Relaxed structures: amorphous Si93Zr7 oxynitride with 49% N

A learned potential made each cell by melting and quenching, and DFT then relaxed it at 0 K.

A cell of the glass, with its volume free (N30O31Si35Zr3), relaxed in r2SCAN+rVV10:
99
Lattice="10.5844 0 0 0 10.5844 0 0 0 10.5844" pbc="T T T"
Si 2.445 3.938 0.215
O 7.833 10.082 0.188
Si 4.772 7.444 0.647
O 9.991 1.279 0.675
Si 6.222 2.319 0.728
N 2.768 0.376 0.948
O 1.322 3.065 1.005
Si 10.313 2.915 1.09
Si 8.642 0.446 1.226
Si 2.374 9.233 1.176
O 3.05 4.861 1.377
N 7.658 1.818 1.527
N 3.89 8.57 1.597
N 5.195 6.212 1.711
N 5.022 2.41 1.889
Zr 7.195 5.727 1.874
Si 3.724 1.255 2.123
N 1.211 8.783 2.481
Si 3.804 5.659 2.606
N 9.228 10.208 2.558
N 9.738 3.366 2.651
O 8.277 7.26 2.664
O 6.161 8.721 2.73
Si 8.155 2.664 2.948
O 7.198 3.978 2.936
Si 4.624 9.071 3.085
O 1.005 0.921 3.157
N 3.04 2.444 3.168
Si 0.259 10.056 3.181
N 4.319 0.119 3.288
Si 4.628 3.085 3.461
O 0.227 5.842 3.614
N 2.822 6.624 3.555
Si 1.279 7.218 3.65
Si 7.249 8.008 3.686
N 4.636 4.707 3.773
Si 10.356 4.294 4.04
O 8.178 1.473 4.106
Si 1.831 1.901 4.18
Si 8.662 10.476 4.168
N 6.695 6.554 4.459
O 4.391 8.591 4.639
O 7.664 9.276 4.655
N 5.21 2.277 4.843
N 0.944 3.243 4.833
N 10.193 10.055 4.829
Si 4.355 0.757 4.909
Si 5.398 5.498 5.06
N 8.993 4.35 5.189
N 1.21 7.957 5.229
N 2.709 0.931 5.376
Si 7.839 5.622 5.399
Zr 3.195 7.567 5.824
O 6.549 4.692 5.942
O 4.3 5.982 6.113
Si 0.364 9.182 6.081
O 8.622 6.687 6.294
N 5.243 0.385 6.374
Si 5.91 2.067 6.387
O 7.515 2.206 6.404
Si 0.944 3.361 6.546
Si 8.607 3.375 6.673
Si 2.326 0.855 7.047
O 1.305 4.879 6.984
O 1.245 10.222 7.055
N 10.088 2.74 7.166
O 2.032 2.433 7.307
O 10.026 8.56 7.28
N 3.749 8.686 7.65
Si 9.205 7.243 7.695
Si 4.754 10.02 7.726
N 5.415 2.944 7.867
O 1.944 7.04 8.108
N 8.042 4.136 8.17
N 3.581 0.67 8.446
Si 1.119 5.664 8.397
O 7.897 7.655 8.549
N 10.059 6.033 8.621
O 6.099 9.744 8.584
O 8.163 0.893 8.737
Si 6.404 4.137 8.711
O 5.98 5.727 8.759
Zr 9.87 1.826 8.998
Si 2.928 8.001 8.996
Si 4.6 2.042 9.066
O 1.076 0.987 9.329
Si 6.969 0.134 9.531
Si 9.022 4.885 9.462
O 1.774 4.878 9.648
Si 6.986 6.782 9.556
Si 2.515 1.087 9.999
N 3.314 2.652 10.029
O 3.82 7.058 9.965
N 5.744 1.196 10.104
O 2.079 8.864 10.147
N 9.733 3.561 10.219
O 6.282 3.674 10.337
N 8.005 5.786 10.515
O 6.191 7.821 10.511

A cell of the glass, with its volume free (N30O31Si36Zr2), relaxed in r2SCAN+rVV10:
99
Lattice="10.5752 0 0 0 10.5752 0 0 0 10.5752" pbc="T T T"
N 6.555 6.914 0.438
Si 7.48 3.18 0.456
O 4.518 1.041 0.57
N 7.488 1.447 0.714
N 0.849 5.089 0.699
N 4.622 8.634 0.667
N 0.112 9.571 0.752
N 2.036 7.587 0.946
Si 3.863 10.044 0.866
Si 7.831 7.886 1.012
Si 1.092 3.407 1.102
O 8.905 3.624 1.085
N 2.738 3.089 1.163
O 6.498 4.28 1.155
N 4.264 5.819 1.31
Si 3.728 7.465 1.439
Si 5.969 5.776 1.608
Si 1.188 6.377 1.845
N 8.331 9.38 1.921
Si 7.799 0.506 2.107
Si 10.063 8.993 2.207
O 8.003 6.761 2.275
Si 4.938 1.159 2.361
O 0.397 2.905 2.471
N 10.43 7.245 2.538
N 3.72 10.566 2.539
Si 9.367 3.116 2.564
Zr 3.665 4.374 2.63
O 6.308 0.39 2.741
O 4.909 2.688 2.677
O 8.686 1.661 2.971
O 1.982 5.446 2.95
N 3.634 7.809 3.179
Si 9.201 6.269 3.271
N 5.741 5.886 3.405
N 9.147 4.521 3.521
O 0.085 9.818 3.458
Si 3.688 9.45 3.809
Si 4.829 7.265 4.341
O 4.494 3.88 4.839
Si 5.74 5.051 4.925
O 8.584 10.177 4.899
N 9.023 6.482 4.992
N 4.915 8.892 4.961
Si 10.225 10.147 4.984
N 2.825 10.216 5.096
Si 8.779 4.724 5.186
O 6.275 1.243 5.309
N 7.15 4.156 5.442
N 0.25 1.127 5.482
N 4.978 6.314 5.769
Si 7.508 0.29 5.884
Si 1.943 0.832 5.914
O 2.799 2.2 6.037
N 0.202 8.883 6.034
Si 9.986 7.362 6.134
Si 6.758 2.615 6.155
Si 3.916 3.336 6.314
Si 3.817 9.315 6.254
N 9.84 3.914 6.358
Si 9.861 2.15 6.549
O 0.584 6.223 6.508
N 8.212 1.726 6.61
O 7.121 9.707 6.927
O 3.128 4.552 6.981
N 2.823 8.196 7.088
N 5.397 2.979 7.176
O 1.802 0.084 7.364
Si 0.11 4.958 7.423
O 9.023 7.624 7.414
Si 1.371 9.066 7.416
O 4.611 10.138 7.421
Zr 3.769 6.317 7.613
O 0.033 1.898 7.97
Si 5.974 9.582 8.068
O 1.165 4.068 8.49
O 5.806 8.013 8.526
Si 5.723 3.699 8.735
N 5.292 5.377 8.763
O 7.664 6.014 8.809
N 10.2 5.77 8.867
Si 8.974 6.917 8.861
Si 1.073 2.457 9.018
N 0.637 8.883 8.993
O 2.371 6.243 9.128
O 6.363 0.086 9.206
O 2.58 1.934 9.225
N 7.232 2.908 9.321
Si 6.257 6.62 9.339
O 8.93 0.217 9.361
Si 7.54 1.117 9.631
Si 1.091 5.488 9.658
O 4.689 3.173 9.845
Si 9.777 9.477 9.861
N 8.77 8.078 10.114
Si 3.554 2.316 10.496
O 0.407 2.534 10.465
O 2.553 10.134 10.495
Si 1.487 8.913 10.558

A cell of the glass, with its volume free (N30O31Si35Zr3), relaxed in r2SCAN+rVV10:
99
Lattice="10.5328 0 0 0 10.5328 0 0 0 10.5328" pbc="T T T"
Si 7.908 3.332 0.022
O 5.192 0.692 0.144
O 3.714 3.701 0.142
Si 0.882 0.866 0.203
O 5.578 8.521 0.364
Si 4.547 9.746 0.394
Si 6.258 7.063 0.479
O 1.239 9.869 0.539
O 1.976 1.965 0.568
N 6.327 3.196 0.81
Si 5.061 4.298 0.801
Si 6.415 1.447 0.904
N 2.748 7.511 0.906
O 10.113 1.078 1.213
Si 9.814 5.21 1.311
N 9.084 3.629 1.397
N 0.94 5.138 2.05
N 3.828 9.71 2.039
N 6.624 6.766 2.16
O 4.683 4.86 2.27
N 9.45 6.627 2.286
N 6.372 0.479 2.393
Si 9.638 2.226 2.357
Si 3.024 8.15 2.429
O 4.207 1.892 2.836
Si 4.736 0.327 2.941
Si 8.049 7.288 3.013
Si 5.306 6.119 3.063
Si 0.439 6.549 3.091
O 8.669 1.228 3.165
N 1.398 7.968 3.206
O 8.11 8.933 3.167
N 4.063 7.228 3.449
N 0.337 2.582 3.533
Si 1.11 4.154 3.546
Si 7.655 10.509 3.451
N 2.701 3.969 4.028
Si 3.613 2.511 4.208
O 4.712 0.086 4.54
N 0.424 5.466 4.485
O 5.806 5.593 4.505
O 8.131 6.479 4.465
O 0.541 10.322 4.462
O 2.517 1.413 4.737
Si 1.152 8.814 4.673
Si 0.899 1.37 4.78
O 7.404 0.064 5.051
Si 3.874 7.461 5.133
N 2.735 8.792 5.34
N 4.563 3.251 5.454
Si 3.348 4.471 5.527
Si 7.123 5.649 5.465
O 0.093 7.847 5.577
O 3.595 6.035 5.834
Si 4.109 9.763 5.773
N 5.114 8.373 5.893
Si 0.077 5.959 6.087
N 7.24 4.067 6.169
O 0.465 1.701 6.306
Si 5.749 3.309 6.687
O 2.359 4.005 6.718
O 6.988 6.644 6.706
Zr 7.562 0.415 6.976
O 4.091 0.072 7.124
N 9.607 4.97 7.129
Si 6.111 7.919 7.194
O 9.554 10.166 7.235
O 6.145 1.867 7.269
N 1.204 6.347 7.284
O 8.758 2.106 7.392
Si 8.453 3.7 7.385
Si 0.171 0.747 7.646
Zr 0.386 8.317 7.714
O 5.151 4.391 7.845
N 1.501 10.202 7.828
Si 1.978 4.974 7.935
N 7.03 9.112 7.954
O 5.169 7.184 8.293
N 9.218 7.349 8.293
Si 3.028 0.159 8.356
O 3.097 1.744 8.793
Si 4.831 5.701 8.778
Si 9.275 5.689 8.796
O 3.187 5.777 8.815
N 8.2 4.253 9.091
Si 8.143 8.41 9.132
N 10.467 1.203 9.334
N 1.528 4.018 9.261
O 1.298 7.727 9.46
N 3.425 9.618 9.655
Si 2.584 2.86 9.854
O 7.559 7.178 10.097
N 8.824 9.525 10.12
Si 9.088 0.558 10.173
N 10.169 5.705 10.279
N 5.408 5.685 10.395
Si 2.168 8.72 10.385
N 7.83 1.602 10.456
Zr 1.688 5.847 10.512

A cell of the glass, with its volume free (N30O31Si35Zr3), relaxed in r2SCAN+rVV10:
99
Lattice="10.6549 0 0 0 10.6549 0 0 0 10.6549" pbc="T T T"
Si 3.155 4.911 0.006
N 1.871 6.059 0.008
Si 2.311 7.748 0.006
Si 9.747 10.64 0.522
Si 5.207 8.305 0.603
O 2.627 0.619 0.69
O 5.994 6.852 0.756
Si 2.791 2.219 1.127
N 6.143 4.077 1.281
O 10.533 4.472 1.344
N 8.144 10.402 1.263
O 2.284 8.579 1.436
O 3.812 5.391 1.464
Si 5.405 5.565 1.497
O 0.332 10.286 1.486
Si 1.917 10.131 1.638
N 4.991 8.866 2.195
N 4.117 2.355 2.334
N 1.631 2.588 2.359
Si 5.7 3.013 2.515
Si 0.111 3.362 2.54
O 6.874 1.957 2.773
O 9.744 2.139 2.849
Si 8.085 9.73 2.803
N 7.58 8.077 3.04
O 5.692 6.177 3.112
Si 5.891 7.895 3.23
O 2.404 10.49 3.193
Si 2.92 2.909 3.464
O 1.226 6.664 3.5
O 2.926 4.514 3.596
O 9.398 10.326 3.575
O 6.864 10.348 3.727
O 5.757 3.81 3.989
O 9.833 7.966 3.988
N 0.116 4.235 4.093
Si 1.58 5.203 4.091
N 8.115 5.535 4.133
Si 9.764 1.131 4.173
Zr 4.622 10.106 4.152
Si 6.893 1.25 4.25
Si 6.447 5.207 4.328
Si 8.395 7.294 4.311
Si 2.044 0.522 4.66
Si 0.401 7.296 4.768
N 5.37 8.3 4.829
O 5.423 1.167 4.903
N 2.735 2.166 4.941
N 8.361 1.57 5.048
Si 9.39 4.803 5.106
N 0.51 1.101 5.179
O 2.044 5.698 5.534
N 3.134 10.279 5.588
O 5.892 5.87 5.678
N 10.1 6.219 5.802
O 1.212 8.259 5.75
N 7.845 7.701 5.983
Si 6.102 7.466 6.131
Si 1.66 2.215 6.276
N 8.54 3.93 6.395
Si 8.408 2.176 6.63
O 1.423 3.707 7.036
Si 2.242 5.193 7.014
Si 9.152 7.085 6.979
O 6.859 1.716 7.112
O 3.813 4.958 7.216
Si 3.122 10.528 7.289
Si 1.28 8.044 7.378
N 2.151 1.289 7.632
N 5.311 7.412 7.704
N 9.626 1.814 7.769
O 1.83 6.536 7.837
O 2.382 9.149 7.838
Si 7.992 4.557 7.92
N 10.27 8.023 7.865
O 6.324 4.803 8.007
N 4.794 10.311 7.987
Si 4.936 5.724 8.129
O 8.525 6.073 8.086
Si 6.01 0.956 8.324
Si 4.971 8.76 8.817
O 5.105 2.076 9.087
Zr 0.846 2.4 9.108
Si 8.723 1.841 9.227
N 7.994 3.447 9.218
N 7.388 0.679 9.374
O 0.229 4.282 9.401
Si 10.187 8.077 9.591
N 4.542 5.196 9.681
Zr 5.999 3.626 9.849
O 1.088 8.49 9.89
N 9.243 9.369 10.047
N 3.894 8.175 10.103
N 6.199 9.033 10.057
Si 7.607 9.911 10.311
N 10.008 1.475 10.366
O 9.947 6.645 10.385
N 2.62 3.268 10.479
Si 0.274 5.35 10.633

A cell of the glass, with its volume free (N30O31Si36Zr2), relaxed in r2SCAN+rVV10:
99
Lattice="10.7726 0 0 0 10.7726 0 0 0 10.7726" pbc="T T T"
O 0.819 8.005 0.016
Si 0.864 4.931 0.277
Si 5.011 5.657 0.279
Si 9.16 3.274 0.351
Zr 4.807 8.747 0.467
N 9.813 10.056 0.496
Si 2.893 0.319 0.584
N 1.748 3.546 0.688
N 6.86 9.066 0.867
N 10.174 2.137 1.076
Si 8.553 9.115 1.243
N 1.438 0.698 1.448
O 7.996 3.686 1.38
Si 10.411 0.535 1.49
O 0.827 6.027 1.53
Si 0.287 7.546 1.528
O 4.184 10.707 1.586
Si 1.019 2.451 1.682
N 9.349 7.612 1.733
N 5.379 5.698 1.982
O 0.983 8.66 2.488
N 4.727 8.392 2.587
O 8.244 9.981 2.642
Si 6.729 9.298 2.669
Si 7.945 3.753 2.983
Si 4.232 10 3.083
N 10.391 0.342 3.221
O 0.922 2.951 3.223
Si 8.663 6.918 3.202
Si 5.623 6.994 3.178
O 8.457 5.291 3.312
N 7.159 7.73 3.337
O 6.39 3.499 3.364
Si 5.253 4.635 3.368
Si 0.997 10.056 3.358
N 5.806 10.45 3.645
O 8.771 2.527 3.657
O 3.751 4.127 3.662
N 2.712 10.329 3.727
O 1.743 5.675 4.03
N 9.971 7.18 4.417
Si 9.37 1.204 4.457
N 5.497 5.933 4.511
Si 0.618 3.153 4.8
Si 0.365 5.989 4.791
Si 2.843 4.764 4.87
O 10.515 4.55 5.081
N 0.74 9.613 5.055
Si 6.431 10.617 5.21
N 8.051 0.486 5.433
Si 2.324 10.143 5.369
N 10.53 1.911 5.564
N 2.114 3.414 5.595
Si 10.643 8.302 5.55
O 6.343 9.043 5.816
O 2.488 0.831 6.013
O 1.057 7.113 6.027
N 5.41 3.761 6.091
Si 5.087 5.376 6.133
N 3.38 5.904 6.107
N 3.321 8.978 6.126
N 5.288 0.572 6.333
Si 2.709 7.391 6.662
Si 2.463 2.251 6.832
Si 5.471 2.323 6.894
O 9.822 8.535 6.873
Si 4.307 10.101 7.107
Si 8.093 0.675 7.222
Si 10.533 2.188 7.327
Si 6.576 8.803 7.409
N 7.067 2.055 7.626
O 9.52 3.445 7.608
O 5.426 6.135 7.552
O 3.904 2.432 7.688
O 9.602 0.915 7.792
N 7.487 7.464 7.935
N 7.756 9.928 7.92
N 1.293 2.394 8.032
Si 8.771 8.558 8.077
O 5.163 9.102 8.134
O 3.192 10.628 8.149
Si 8.085 3.257 8.348
O 7.459 4.723 8.388
N 2.496 7.83 8.361
Si 6.698 6.103 8.571
Si 2.4 9.498 8.977
O 0.817 9.941 9.02
O 9.521 8.274 9.444
N 1.73 5.36 9.648
Zr 2.848 3.301 9.672
Si 2.562 6.766 9.706
O 8.385 2.707 9.841
O 6.293 6.239 10.147
Si 10.67 9.183 10.093
O 4.485 4.295 10.355
O 3.337 1.58 10.485
N 3.016 9.619 10.523
N 3.884 6.946 10.71
O 10.068 4.578 10.761

A cell of the glass, with its volume free (N30O31Si35Zr3), relaxed in r2SCAN+rVV10:
99
Lattice="10.6369 0 0 0 10.6369 0 0 0 10.6369" pbc="T T T"
N 8.611 7.128 0.27
N 4.394 7.58 0.341
O 4.997 4.639 0.419
Si 1.782 5.604 0.517
N 10.265 2.877 0.778
Si 3.877 3.487 0.822
N 2.76 9.269 0.803
N 7.276 2.803 1.005
Si 8.742 3.644 1.045
N 2.439 4.29 1.468
Si 3.262 7.773 1.647
N 8.133 9.186 1.644
N 1.809 6.821 1.782
N 2.276 1.256 1.932
Si 8.555 7.525 1.939
Si 2 10.258 1.932
N 4.632 2.688 2.118
O 8.727 4.876 2.118
O 0.394 10.272 2.142
Si 6.299 2.97 2.399
Zr 0.267 1.91 2.515
N 9.051 1.038 2.754
N 9.924 7.661 2.867
Si 3.364 1.944 2.986
O 6.282 4.521 2.982
N 7.31 7.001 2.981
O 4.039 7.254 2.977
Si 2.163 4.548 3.205
Si 7.602 5.371 3.241
Si 0.685 6.866 3.173
Zr 9.321 9.763 3.212
N 2.679 9.569 3.429
N 0.598 5.194 3.644
N 5.658 9.274 3.591
Si 4.291 10.027 3.745
N 6.839 2.189 3.911
N 2.349 2.969 3.922
N 4.244 0.997 4.087
Si 6.547 8.002 4.14
Si 8.532 1.829 4.153
N 9.853 2.903 4.205
N 3.357 5.161 4.37
Si 4.122 6.649 4.476
O 1.28 7.648 4.503
O 8.443 5.158 4.602
Si 9.973 4.502 4.703
Si 5.518 1.776 4.923
O 5.69 6.803 4.92
Si 1.827 9.128 4.864
O 0.379 9.99 4.987
O 7.61 8.914 5.158
Si 3.21 3.712 5.294
N 8.752 0.648 5.502
O 4.668 3.009 5.614
O 3.462 7.623 5.62
O 6.057 0.602 5.897
Si 7.404 10.332 6.057
Si 10.336 0.314 6.163
O 2.665 9.698 6.214
N 10.016 4.83 6.41
O 0.788 1.433 6.51
N 2.148 3.705 6.607
O 7.168 6.249 6.963
Si 3.644 8.564 6.97
Si 0.809 4.566 7.335
Si 8.511 5.285 7.265
O 4.179 5.968 7.399
N 5.352 8.378 7.404
Si 1.735 2.304 7.518
O 10.089 10.144 7.535
Si 5.72 6.653 7.608
O 7.767 3.925 7.744
O 1.414 6.038 7.671
O 7.291 10.15 7.679
O 3.026 1.457 7.997
Si 2.823 6.402 8.34
O 9.26 6.151 8.454
N 2.948 8.128 8.515
Si 6.027 9.517 8.53
N 0.727 3.287 8.579
O 5.668 1.924 8.72
Si 9.846 0.153 9.02
Si 4.207 1.343 9.125
N 8.989 1.644 9.158
O 5.831 6.207 9.193
Zr 7.325 2.812 9.321
N 4.574 10.248 9.29
O 0.603 0.851 9.633
Si 10.5 2.366 9.774
O 6.805 8.893 9.792
N 2.965 5.682 9.862
O 9.375 9.535 9.868
Si 9.389 5.93 10.036
Si 3.639 8.887 9.988
O 8.611 4.466 10.22
O 3.658 2.384 10.273
Si 4.654 6.036 10.311
O 0.289 5.631 10.506
Si 8.176 8.795 10.634
